Relaxed point defects in MgZnO2 (P3m1)

Each is one defect in a periodic cell, named by the atoms that it adds and removes. Nearby atoms may have rearranged, and its site needn't be the most stable one. Unless it was free, the lattice is the bulk crystal's, which may come from another functional.

Ni in place of one Zn atom (Mg18NiO36Zn17, atomic moments summing to 1.9 μB), loosely relaxed in r2SCAN:
72
Lattice="9.7831 0 0 4.8916 8.4724 0 0 0 10.2554" pbc="T T T"
Mg 9.783 0.009 0.016
Mg 8.156 2.82 0.012
Mg 11.407 2.819 0.019
O 3.266 1.88 0.54
O 6.518 1.885 0.539
O 4.9 4.712 0.548
O 8.158 4.711 0.542
O 11.416 4.709 0.543
O 6.528 7.534 0.542
O 9.792 7.534 0.544
O 13.046 7.526 0.541
O 9.777 1.883 0.592
Zn 3.291 1.864 2.519
Zn 6.502 1.869 2.517
Zn 4.895 4.709 2.532
Zn 8.148 4.69 2.524
Zn 11.415 4.728 2.524
Zn 6.503 7.543 2.525
Zn 9.782 7.525 2.525
Zn 13.031 7.525 2.519
Ni 9.821 1.923 2.576
O 9.748 0.018 3.126
O 4.896 2.83 3.149
O 8.126 2.793 3.132
O 1.716 2.858 3.143
O 9.772 5.644 3.147
O 3.266 5.65 3.148
O 6.528 5.656 3.146
O 8.15 8.459 3.147
O 11.41 8.468 3.147
Mg 3.267 0 5.128
Mg 6.529 0.003 5.126
Mg 1.65 2.832 5.122
Mg 4.893 2.827 5.127
Mg 8.144 2.828 5.117
Mg 3.264 5.648 5.126
Mg 6.527 5.652 5.128
Mg 9.786 5.65 5.127
Mg 4.892 8.469 5.113
O 9.788 1.889 5.647
O 3.267 1.882 5.682
O 6.524 1.885 5.681
O 4.897 4.711 5.674
O 8.157 4.707 5.681
O 11.417 4.71 5.68
O 6.523 7.538 5.679
O 9.791 7.534 5.675
O 13.05 7.532 5.677
Zn 9.778 1.879 7.639
Zn 3.253 1.885 7.665
Zn 6.524 1.888 7.664
Zn 4.893 4.707 7.655
Zn 8.156 4.706 7.667
Zn 11.413 4.699 7.664
Zn 6.523 7.535 7.665
Zn 9.792 7.535 7.656
Zn 13.053 7.529 7.661
O 0.004 0.007 8.284
O 3.269 0 8.269
O 6.532 0.004 8.269
O 4.889 2.826 8.27
O 8.16 2.824 8.28
O 11.401 2.817 8.285
O 3.262 5.645 8.27
O 6.523 5.65 8.269
O 9.788 5.654 8.269
Mg 6.53 0.003 10.249
Mg 6.527 5.652 10.247
Mg 9.788 5.652 10.248
Mg 8.16 8.471 10.247
Mg 4.891 2.829 10.25
Mg 3.265 5.644 10.251

Ni in place of one Zn atom (Mg18NiO36Zn17, charge +2, atomic moments summing to 1.9 μB), relaxed in r2SCAN:
72
Lattice="9.7831 0 0 4.8916 8.4724 0 0 0 10.2554" pbc="T T T"
Mg 3.269 0.001 0.005
Mg 6.522 0 0.005
Mg 1.644 2.833 0.017
Mg 4.896 2.825 0.002
Mg 8.148 2.832 0.02
Mg 3.264 5.652 0.002
Mg 6.526 5.651 0.001
Mg 9.787 5.654 0.005
Mg 4.896 8.465 0.022
O 3.263 1.885 0.548
O 6.529 1.885 0.548
O 4.896 4.71 0.534
O 8.158 4.71 0.55
O 11.417 4.709 0.549
O 6.527 7.536 0.55
O 13.048 7.537 0.548
O 9.787 7.533 0.552
O 9.789 1.888 0.665
Zn 3.29 1.864 2.516
Zn 6.499 1.864 2.516
Zn 4.892 4.707 2.509
Zn 8.156 4.737 2.517
Zn 11.411 4.74 2.517
Zn 6.55 7.52 2.517
Zn 9.784 7.532 2.533
Zn 13.017 7.521 2.516
Ni 9.792 1.889 2.559
O 9.782 0.089 3.102
O 4.894 2.828 3.143
O 8.227 2.778 3.101
O 11.349 2.785 3.102
O 3.265 5.649 3.144
O 6.522 5.648 3.144
O 3.258 0.002 3.15
O 6.527 0.002 3.151
O 9.784 5.644 3.15
Mg 0.003 0.004 5.129
Mg 3.268 -0.001 5.134
Mg 6.524 0.001 5.134
Mg 1.638 2.827 5.131
Mg 4.896 2.829 5.132
Mg 8.156 2.824 5.129
Mg 3.267 5.65 5.132
Mg 6.523 5.649 5.132
Mg 9.786 5.654 5.134
O 3.261 1.888 5.677
O 6.533 1.89 5.677
O 9.79 1.887 5.66
O 4.896 4.71 5.688
O 8.156 4.701 5.675
O 11.418 4.703 5.676
O 6.519 7.537 5.675
O 9.788 7.534 5.694
O 13.057 7.537 5.677
Zn 9.784 1.882 7.633
Zn 8.153 4.7 7.649
Zn 11.411 4.702 7.65
Zn 6.516 7.533 7.649
Zn 3.256 1.882 7.65
Zn 6.527 1.883 7.651
Zn 4.889 4.704 7.654
Zn 9.782 7.529 7.661
Zn 13.048 7.534 7.651
O 3.258 0.001 8.265
O 6.526 0.002 8.265
O 9.785 0.014 8.285
O 4.893 2.821 8.263
O 8.167 2.819 8.283
O 11.404 2.819 8.281
O 9.783 5.644 8.265
O 6.526 5.651 8.26
O 13.042 5.651 8.262

Ni in place of one Zn atom (Mg18NiO36Zn17, charge -2, atomic moments summing to 1.7 μB), relaxed in r2SCAN:
72
Lattice="9.7831 0 0 4.8916 8.4724 0 0 0 10.2554" pbc="T T T"
Mg 8.163 2.825 0.002
Mg 4.9 8.47 0.005
Mg 11.399 2.812 0.073
O 6.518 1.893 0.518
O 9.768 1.864 0.529
O 4.896 4.709 0.548
O 8.163 4.719 0.526
O 6.543 7.528 0.522
O 9.797 7.538 0.526
O 13.049 7.517 0.517
O 3.272 1.879 0.552
O 11.416 4.714 0.552
Ni 9.46 1.721 2.507
Zn 6.558 1.886 2.514
Zn 4.894 4.707 2.544
Zn 8.177 4.758 2.514
Zn 6.574 7.533 2.51
Zn 9.813 7.545 2.516
Zn 13.063 7.557 2.511
Zn 3.235 1.889 2.552
Zn 11.411 4.678 2.553
O 1.633 2.824 3.12
O 4.908 2.816 3.133
O 6.53 5.657 3.139
O 13.048 5.666 3.135
O 6.534 0.006 3.156
O 8.091 2.943 3.192
O 9.803 5.678 3.153
O 4.957 8.378 3.167
O 8.189 8.47 3.152
Mg 3.274 0.009 5.124
Mg 6.535 0.01 5.127
Mg 4.893 2.821 5.106
Mg 11.394 2.815 5.067
Mg 8.155 2.852 5.146
Mg 6.529 5.656 5.111
Mg 9.795 5.657 5.126
Mg 13.042 5.652 5.107
Mg 4.914 8.471 5.126
O 3.253 1.894 5.673
O 6.526 1.892 5.684
O 9.776 1.882 5.692
O 4.896 4.709 5.652
O 8.161 4.735 5.696
O 11.419 4.697 5.675
O 6.544 7.532 5.686
O 9.797 7.54 5.678
O 13.056 7.534 5.675
Zn 4.894 4.706 7.641
Zn 3.249 1.895 7.663
Zn 6.521 1.891 7.673
Zn 9.795 1.884 7.686
Zn 8.157 4.715 7.68
Zn 11.421 4.688 7.666
Zn 6.53 7.531 7.672
Zn 9.792 7.534 7.664
Zn 13.056 7.524 7.664
O 3.272 0.007 8.271
O 6.535 0.003 8.268
O 1.633 2.824 8.327
O 4.888 2.832 8.274
O 8.156 2.831 8.277
O 3.268 5.64 8.271
O 6.518 5.647 8.276
O 9.797 5.653 8.274
O 4.9 8.467 8.28
Mg 3.274 0.01 10.244
Mg 6.538 0.009 10.243
Mg 6.523 5.646 10.249
Mg 9.799 5.652 10.247
Mg 4.884 2.829 10.252
Mg 3.261 5.637 10.25

Ni in place of one Zn atom (Mg18NiO36Zn17, charge -1, atomic moments summing to 1.2 μB), relaxed in r2SCAN:
72
Lattice="9.7831 0 0 4.8916 8.4724 0 0 0 10.2554" pbc="T T T"
Mg 8.167 2.828 0.005
Mg 4.906 8.471 0.01
Mg 11.4 2.812 0.086
O 3.28 1.883 0.549
O 6.522 1.895 0.517
O 9.767 1.865 0.529
O 4.903 4.713 0.547
O 8.17 4.724 0.525
O 11.424 4.718 0.549
O 6.553 7.531 0.523
O 9.803 7.54 0.524
O 13.053 7.519 0.516
Ni 9.425 1.704 2.501
Zn 3.249 1.905 2.547
Zn 6.568 1.889 2.51
Zn 4.903 4.714 2.54
Zn 11.426 4.686 2.546
Zn 8.19 4.761 2.51
Zn 6.581 7.547 2.509
Zn 9.818 7.553 2.51
Zn 13.068 7.564 2.509
O 3.307 0.008 3.147
O 1.66 2.842 3.122
O 4.924 2.824 3.132
O 3.278 5.675 3.134
O 6.542 5.666 3.132
O 9.814 5.686 3.147
O 6.537 0.009 3.155
O 8.098 2.95 3.19
O 4.962 8.381 3.164
Mg 0.03 0.002 5.124
Mg 3.281 0.012 5.123
Mg 6.544 0.014 5.127
Mg 4.9 2.826 5.106
Mg 11.406 2.82 5.066
Mg 8.164 2.855 5.146
Mg 3.267 5.653 5.108
Mg 6.54 5.66 5.106
Mg 9.803 5.66 5.123
O 3.264 1.896 5.682
O 6.533 1.896 5.689
O 9.786 1.886 5.699
O 4.907 4.716 5.655
O 8.17 4.738 5.7
O 11.425 4.702 5.685
O 6.551 7.536 5.689
O 9.805 7.544 5.679
O 13.064 7.536 5.678
Zn 4.9 4.709 7.637
Zn 3.254 1.903 7.666
Zn 6.524 1.893 7.672
Zn 9.797 1.883 7.688
Zn 8.16 4.716 7.678
Zn 11.428 4.687 7.669
Zn 6.534 7.534 7.668
Zn 9.795 7.534 7.657
Zn 13.061 7.524 7.661
O 3.277 0.009 8.265
O 6.538 0.003 8.262
O 1.635 2.824 8.329
O 4.894 2.837 8.272
O 8.158 2.834 8.275
O 3.275 5.642 8.268
O 6.522 5.65 8.273
O 9.801 5.654 8.269
O 4.904 8.465 8.28
Mg 3.281 0.014 10.242
Mg 6.544 0.011 10.242
Mg 6.529 5.649 10.25
Mg 9.807 5.655 10.246
Mg 4.89 2.833 10.254
Mg 3.268 5.639 10.25

Ni in place of one Zn atom (Mg36NiO72Zn35, charge +1, atomic moments summing to 2.8 μB), relaxed in r2SCAN:
144
Lattice="9.7831 -5.6483 -5.1277 0 11.2966 -5.1277 9.7831 5.6483 5.1277" pbc="T T T"
Mg 9.783 5.636 -10.242
Zn 9.783 1.871 -7.722
Zn 8.123 4.694 -7.717
Zn 11.444 4.695 -7.716
Zn 6.496 7.511 -7.718
Ni 9.785 7.533 -7.689
Zn 13.072 7.512 -7.717
O 9.784 -0.003 -7.102
O 8.167 2.837 -7.095
O 11.4 2.838 -7.095
O 6.527 5.651 -7.091
O 9.783 5.739 -7.137
O 13.041 5.651 -7.091
O 8.23 8.428 -7.138
O 11.339 8.429 -7.137
O 4.91 8.479 -7.096
O 14.658 8.48 -7.096
Mg 8.142 -2.818 -5.114
Mg 11.425 -2.818 -5.114
Mg 6.522 -0.001 -5.123
Mg 9.783 0.001 -5.128
Mg 13.044 -0.001 -5.125
Mg 4.891 2.822 -5.119
Mg 8.154 2.818 -5.112
Mg 11.412 2.818 -5.111
Mg 14.675 2.821 -5.118
Mg 3.258 5.649 -5.12
Mg 6.517 5.646 -5.108
Mg 9.783 5.649 -5.103
Mg 13.05 5.645 -5.108
Mg 16.308 5.649 -5.119
Mg 1.629 8.474 -5.123
Mg 4.887 8.477 -5.113
Mg 8.152 8.472 -5.104
Mg 11.413 8.472 -5.103
Mg 14.681 8.477 -5.112
Mg 17.938 8.474 -5.122
Mg 6.516 11.299 -5.111
Mg 9.783 11.302 -5.108
Mg 13.051 11.3 -5.111
O 8.157 -0.947 -4.56
O 11.41 -0.946 -4.561
O 6.523 1.878 -4.568
O 9.783 1.875 -4.564
O 13.043 1.878 -4.568
O 4.888 4.705 -4.572
O 8.157 4.707 -4.584
O 11.409 4.707 -4.584
O 14.678 4.705 -4.571
O 3.257 7.534 -4.569
O 6.523 7.535 -4.585
O 9.782 7.532 -4.592
O 13.043 7.535 -4.587
O 16.31 7.534 -4.569
O 1.628 10.362 -4.559
O 4.885 10.359 -4.563
O 8.15 10.351 -4.585
O 11.417 10.352 -4.586
O 14.682 10.36 -4.564
O 17.939 10.362 -4.56
O 9.784 -3.765 -4.456
Zn 4.881 -0.935 -2.595
Zn 8.156 -0.909 -2.589
Zn 11.412 -0.908 -2.59
Zn 14.686 -0.934 -2.6
Zn 3.248 1.883 -2.599
Zn 6.512 1.878 -2.583
Zn 9.784 1.893 -2.579
Zn 13.054 1.878 -2.583
Zn 16.318 1.883 -2.597
Zn 1.624 4.694 -2.599
Zn 4.878 4.7 -2.587
Zn 8.145 4.7 -2.59
Zn 11.421 4.7 -2.59
Zn 14.688 4.7 -2.585
Zn 17.942 4.695 -2.597
Zn 3.252 7.525 -2.585
Zn 6.513 7.529 -2.591
Zn 9.783 7.532 -2.593
Zn 13.054 7.529 -2.593
Zn 16.315 7.525 -2.584
Zn 4.9 10.35 -2.578
Zn 8.151 10.365 -2.59
Zn 11.416 10.365 -2.592
Zn 14.668 10.351 -2.578
Zn 6.523 13.191 -2.583
Zn 9.783 13.194 -2.585
Zn 13.043 13.19 -2.583
O 3.258 0.002 -1.973
O 6.527 -0.018 -1.967
O 9.784 -0.004 -1.964
O 13.042 -0.018 -1.967
O 16.309 0.002 -1.975
O 1.615 2.814 -1.954
O 4.881 2.815 -1.973
O 8.146 2.819 -1.974
O 11.422 2.819 -1.974
O 14.686 2.816 -1.971
O 17.952 2.814 -1.954
O 3.247 5.644 -1.974
O 6.514 5.644 -1.987
O 9.783 5.645 -2
O 13.052 5.645 -1.986
O 16.319 5.644 -1.972
O 4.883 8.469 -1.974
O 8.149 8.475 -1.998
O 11.418 8.475 -2
O 14.683 8.469 -1.974
O 6.522 11.306 -1.974
O 9.784 11.304 -1.985
O 13.045 11.305 -1.974
O 8.151 14.136 -1.972
O 11.417 14.136 -1.972
Mg 3.261 -0.001 0.001
Mg 16.305 0 -0.001
Mg 4.891 2.824 0.004
Mg 8.151 2.826 0.008
Mg 11.415 2.826 0.009
Mg 14.676 2.826 0.006
Mg 6.524 5.65 -0.004
Mg 9.783 5.647 -0.018
Mg 13.042 5.649 -0.003
Mg 8.151 8.473 -0.015
Mg 11.415 8.473 -0.017
Mg 9.783 11.295 -0.001
O 4.891 4.707 0.549
O 8.156 4.711 0.548
O 11.41 4.711 0.548
O 6.527 7.531 0.549
O 9.783 7.531 0.531
O 13.039 7.532 0.549
O 11.412 10.35 0.549
O 3.254 1.882 0.567
O 6.518 1.885 0.559
O 9.783 1.887 0.557
O 13.049 1.886 0.56
O 16.313 1.882 0.567
O 14.675 4.708 0.552
O 8.154 10.35 0.55
O 9.784 13.18 0.552
Zn 8.16 4.719 2.528
Zn 11.407 4.719 2.529
Zn 9.783 7.531 2.502
O 9.784 5.667 3.173

Ni in place of one Zn atom (Mg18NiO36Zn17, charge +1, atomic moments summing to 2.8 μB), loosely relaxed in HSE06:
72
Lattice="9.7831 0 0 4.8916 8.4724 0 0 0 10.2554" pbc="T T T"
O 4.895 4.71 0.543
O 3.26 1.883 0.553
O 6.53 1.883 0.553
O 8.159 4.707 0.555
O 11.414 4.707 0.554
O 6.525 7.537 0.553
O 9.787 7.533 0.554
O 13.049 7.538 0.553
O 9.788 1.886 0.667
Zn 3.286 1.865 2.523
Zn 6.504 1.865 2.523
Ni 9.787 1.885 2.539
Zn 4.893 4.708 2.52
Zn 8.158 4.737 2.524
Zn 11.411 4.737 2.524
Zn 6.551 7.52 2.523
Zn 9.784 7.532 2.535
Zn 13.019 7.524 2.523
O 9.785 0.114 3.109
O 8.253 2.768 3.11
O 11.32 2.769 3.11
O 3.257 0.004 3.158
O 6.529 0.004 3.158
O 4.895 2.825 3.152
O 6.523 5.649 3.153
O 9.785 5.642 3.158
O 3.263 5.651 3.152
Mg 0.002 0 5.14
Mg 6.522 0 5.14
Mg 1.638 2.829 5.144
Mg 4.895 2.829 5.14
Mg 8.154 2.826 5.142
Mg 3.267 5.649 5.139
Mg 6.522 5.649 5.139
Mg 9.785 5.654 5.14
Mg 8.16 8.471 5.14
O 9.789 1.886 5.64
O 3.259 1.888 5.661
O 6.533 1.889 5.661
O 4.895 4.709 5.673
O 8.156 4.701 5.66
O 11.417 4.703 5.661
O 6.518 7.538 5.659
O 9.788 7.533 5.675
O 13.055 7.537 5.661
Zn 9.784 1.883 7.635
Zn 3.26 1.883 7.655
Zn 6.527 1.884 7.655
Zn 4.892 4.707 7.658
Zn 8.153 4.704 7.654
Zn 11.414 4.705 7.655
Zn 6.52 7.533 7.654
Zn 9.784 7.531 7.66
Zn 13.048 7.534 7.655
O 3.259 0.002 8.27
O 6.527 0.003 8.27
O 9.785 0.016 8.286
O 4.894 2.821 8.27
O 8.168 2.818 8.286
O 11.403 2.818 8.284
O 9.784 5.645 8.27
O 6.526 5.651 8.27
O 13.043 5.651 8.27
Mg 4.895 2.825 10.244
Mg 6.525 5.65 10.243
Mg 3.263 5.65 10.244
Mg 9.786 5.655 10.243
Mg 8.16 8.471 10.243
Mg 11.412 8.471 10.243
Mg 1.65 2.836 10.251
Mg 8.14 2.836 10.254
Mg 4.895 8.457 10.253

Ni in place of one Zn atom (Mg18NiO36Zn17, atomic moments summing to 1.9 μB), relaxed in HSE06:
72
Lattice="9.7831 0 0 4.8916 8.4724 0 0 0 10.2554" pbc="T T T"
Mg 0.01 0.007 0.01
Mg 8.163 2.83 0.009
Mg 11.403 2.82 0.015
O 3.263 1.886 0.544
O 6.528 1.889 0.546
O 4.895 4.71 0.547
O 8.157 4.72 0.538
O 11.416 4.71 0.542
O 6.535 7.53 0.539
O 9.791 7.537 0.546
O 13.052 7.534 0.545
O 9.78 1.882 0.596
Zn 3.244 1.881 2.529
Zn 6.521 1.898 2.531
Zn 4.892 4.707 2.533
Zn 8.161 4.733 2.521
Zn 11.401 4.697 2.527
Zn 6.55 7.517 2.522
Zn 9.802 7.546 2.533
Zn 13.054 7.516 2.53
Ni 9.749 1.856 2.575
O 3.273 0.001 3.148
O 6.547 0.014 3.147
O 4.879 2.822 3.146
O 11.378 2.81 3.127
O 8.147 2.867 3.136
O 3.252 5.635 3.147
O 6.526 5.645 3.147
O 9.79 5.665 3.148
O 4.922 8.427 3.141
Mg 3.266 0.003 5.125
Mg 6.53 0.005 5.125
Mg 4.893 2.825 5.123
Mg 8.15 2.842 5.116
Mg 11.409 2.824 5.11
Mg 3.262 5.649 5.124
Mg 6.527 5.65 5.123
Mg 9.788 5.652 5.125
Mg 4.905 8.458 5.118
O 3.258 1.889 5.671
O 6.53 1.89 5.672
O 9.777 1.878 5.652
O 4.895 4.709 5.671
O 8.158 4.716 5.681
O 11.417 4.703 5.672
O 6.533 7.531 5.682
O 9.791 7.537 5.671
O 13.053 7.534 5.674
Zn 9.783 1.882 7.648
Zn 3.257 1.887 7.66
Zn 6.527 1.885 7.661
Zn 4.89 4.705 7.656
Zn 8.154 4.707 7.666
Zn 11.416 4.701 7.661
Zn 6.523 7.534 7.667
Zn 9.786 7.532 7.657
Zn 13.049 7.534 7.663
O 3.266 0.004 8.271
O 6.525 0.002 8.274
O 9.786 0.008 8.282
O 4.894 2.824 8.273
O 8.161 2.823 8.281
O 11.407 2.821 8.284
O 6.52 5.648 8.269
O 3.262 5.65 8.272
O 9.788 5.65 8.271
Mg 3.269 0.004 10.247
Mg 3.264 5.649 10.249
Mg 6.522 5.649 10.243
Mg 9.789 5.655 10.246
Mg 6.53 0.005 10.251
Mg 4.893 2.826 10.25

Ni in place of one Zn atom (Mg18NiO36Zn17, charge +2, atomic moments summing to 1.9 μB), relaxed in HSE06:
72
Lattice="9.7831 0 0 4.8916 8.4724 0 0 0 10.2554" pbc="T T T"
Mg 3.269 0 0.009
Mg 6.522 0.001 0.008
Mg 1.649 2.835 0.018
Mg 4.895 2.827 0.008
Mg 8.143 2.834 0.021
Mg 3.265 5.651 0.009
Mg 6.525 5.65 0.01
Mg 9.786 5.655 0.01
Mg 4.895 8.46 0.022
O 3.263 1.884 0.548
O 6.529 1.885 0.548
O 4.896 4.71 0.537
O 8.158 4.708 0.547
O 11.416 4.709 0.547
O 6.526 7.537 0.548
O 9.788 7.534 0.546
O 13.049 7.537 0.548
O 9.789 1.887 0.668
Zn 3.287 1.863 2.522
Zn 6.503 1.863 2.523
Ni 9.789 1.887 2.549
Zn 4.893 4.708 2.519
Zn 8.159 4.738 2.522
Zn 11.41 4.739 2.522
Zn 6.553 7.522 2.522
Zn 9.785 7.532 2.533
Zn 13.017 7.524 2.522
O 9.784 0.107 3.102
O 4.895 2.826 3.145
O 8.245 2.771 3.102
O 11.33 2.775 3.103
O 6.523 5.649 3.146
O 3.264 5.65 3.145
O 3.26 0.003 3.15
O 6.527 0.003 3.151
O 9.785 5.645 3.15
Mg 0.003 0.007 5.125
Mg 3.266 0.001 5.126
Mg 6.524 0.001 5.127
Mg 1.631 2.824 5.128
Mg 4.896 2.827 5.126
Mg 8.16 2.822 5.126
Mg 6.523 5.649 5.126
Mg 3.266 5.65 5.126
Mg 9.786 5.65 5.125
O 3.257 1.89 5.673
O 6.534 1.89 5.674
O 9.788 1.885 5.668
O 4.895 4.709 5.685
O 8.154 4.699 5.673
O 11.419 4.7 5.673
O 6.516 7.537 5.674
O 9.786 7.532 5.685
O 13.057 7.538 5.674
Zn 3.256 1.883 7.647
Zn 6.525 1.883 7.648
Zn 9.784 1.882 7.635
Zn 8.151 4.699 7.646
Zn 11.412 4.7 7.646
Zn 6.515 7.533 7.647
Zn 13.046 7.532 7.647
Zn 4.887 4.702 7.65
Zn 9.781 7.529 7.651
O 3.261 0.002 8.268
O 6.527 0.002 8.267
O 9.787 0.015 8.287
O 4.896 2.823 8.268
O 8.167 2.82 8.287
O 11.407 2.821 8.285
O 9.785 5.647 8.268
O 6.529 5.653 8.266
O 13.045 5.653 8.268

Ni in place of one Zn atom (Mg18NiO36Zn17, charge -2, atomic moments summing to 1.5 μB), loosely relaxed in HSE06:
72
Lattice="9.7831 0 0 4.8916 8.4724 0 0 0 10.2554" pbc="T T T"
Mg 0.004 0.003 0.008
Mg 8.161 2.821 0.004
Mg 11.399 2.814 0.055
O 3.272 1.88 0.541
O 6.511 1.893 0.521
O 9.775 1.873 0.475
O 4.897 4.709 0.547
O 8.162 4.72 0.528
O 11.419 4.716 0.54
O 6.541 7.529 0.528
O 9.795 7.537 0.536
O 13.047 7.513 0.522
Ni 9.425 1.696 2.466
Zn 3.235 1.898 2.542
Zn 6.573 1.883 2.523
Zn 4.897 4.708 2.545
Zn 8.179 4.743 2.521
Zn 11.416 4.677 2.541
Zn 6.564 7.539 2.521
Zn 9.806 7.545 2.528
Zn 13.07 7.57 2.523
O 1.669 2.846 3.137
O 4.912 2.816 3.13
O 6.534 5.657 3.139
O 9.804 5.674 3.149
O 13.049 5.668 3.131
O 3.293 0.004 3.151
O 8.077 2.947 3.211
O 4.957 8.357 3.194
O 11.413 8.471 3.164
Mg 3.272 0.005 5.121
Mg 6.538 0.01 5.129
Mg 4.889 2.825 5.1
Mg 8.156 2.845 5.148
Mg 11.4 2.817 5.068
Mg 3.261 5.648 5.101
Mg 6.534 5.658 5.107
Mg 9.792 5.657 5.12
Mg 4.909 8.472 5.132
O 3.258 1.887 5.673
O 6.519 1.892 5.685
O 9.782 1.883 5.695
O 4.901 4.712 5.657
O 8.162 4.732 5.694
O 11.416 4.704 5.673
O 6.543 7.532 5.69
O 9.798 7.541 5.679
O 13.053 7.526 5.682
Zn 4.896 4.707 7.648
Zn 3.25 1.893 7.661
Zn 6.52 1.889 7.672
Zn 9.791 1.884 7.688
Zn 8.16 4.717 7.676
Zn 11.419 4.69 7.661
Zn 6.533 7.531 7.673
Zn 9.795 7.536 7.665
Zn 13.053 7.524 7.669
O 3.274 0.006 8.275
O 6.533 0.004 8.277
O 1.636 2.826 8.308
O 4.887 2.831 8.275
O 8.15 2.835 8.274
O 3.267 5.639 8.273
O 6.521 5.647 8.28
O 9.798 5.655 8.277
O 4.9 8.462 8.278
Mg 3.272 0.008 10.247
Mg 9.797 5.653 10.248
Mg 6.538 0.008 10.253
Mg 4.885 2.829 10.252
Mg 3.264 5.639 10.25
Mg 6.524 5.648 10.252

Ni in place of one Zn atom (Mg18NiO36Zn17, charge -1, atomic moments summing to 1.1 μB), relaxed in HSE06:
72
Lattice="9.7831 0 0 4.8916 8.4724 0 0 0 10.2554" pbc="T T T"
Mg 0.013 0.003 0.01
Mg 8.168 2.824 0.006
Mg 6.533 5.65 0
Mg 11.405 2.815 0.065
O 3.281 1.884 0.538
O 6.519 1.896 0.518
O 9.779 1.871 0.482
O 4.905 4.714 0.543
O 8.171 4.722 0.529
O 11.425 4.719 0.537
O 6.551 7.532 0.527
O 9.802 7.54 0.536
O 13.054 7.517 0.518
Ni 9.4 1.693 2.462
Zn 3.245 1.902 2.538
Zn 6.579 1.886 2.519
Zn 4.903 4.714 2.54
Zn 8.187 4.746 2.521
Zn 11.424 4.681 2.538
Zn 6.568 7.548 2.518
Zn 9.812 7.548 2.526
Zn 13.076 7.575 2.517
O 3.3 0.007 3.148
O 4.922 2.822 3.129
O 1.689 2.857 3.138
O 6.541 5.663 3.135
O 9.811 5.678 3.147
O 13.058 5.674 3.131
O 6.528 0.003 3.162
O 8.084 2.949 3.21
O 4.959 8.372 3.182
Mg 0.028 0.005 5.126
Mg 3.28 0.012 5.119
Mg 6.543 0.012 5.128
Mg 4.9 2.827 5.099
Mg 11.409 2.821 5.067
Mg 8.166 2.851 5.149
Mg 3.268 5.654 5.101
Mg 6.54 5.66 5.104
Mg 9.803 5.659 5.118
O 3.268 1.893 5.68
O 6.53 1.894 5.687
O 9.79 1.888 5.699
O 4.907 4.716 5.66
O 8.171 4.739 5.695
O 11.425 4.708 5.68
O 6.553 7.536 5.688
O 9.803 7.542 5.68
O 13.062 7.535 5.682
Zn 4.901 4.711 7.646
Zn 3.255 1.896 7.662
Zn 6.526 1.892 7.669
Zn 9.798 1.886 7.688
Zn 8.165 4.72 7.672
Zn 11.424 4.692 7.662
Zn 6.538 7.534 7.667
Zn 9.8 7.539 7.661
Zn 13.059 7.529 7.665
O 3.28 0.007 8.272
O 6.539 0.007 8.275
O 1.641 2.829 8.311
O 4.894 2.835 8.273
O 8.156 2.838 8.272
O 3.272 5.644 8.271
O 6.527 5.65 8.279
O 9.801 5.659 8.275
O 4.906 8.464 8.276
Mg 3.28 0.013 10.248
Mg 6.544 0.011 10.254
Mg 4.893 2.833 10.254
Mg 3.27 5.641 10.252
Mg 9.805 5.655 10.25
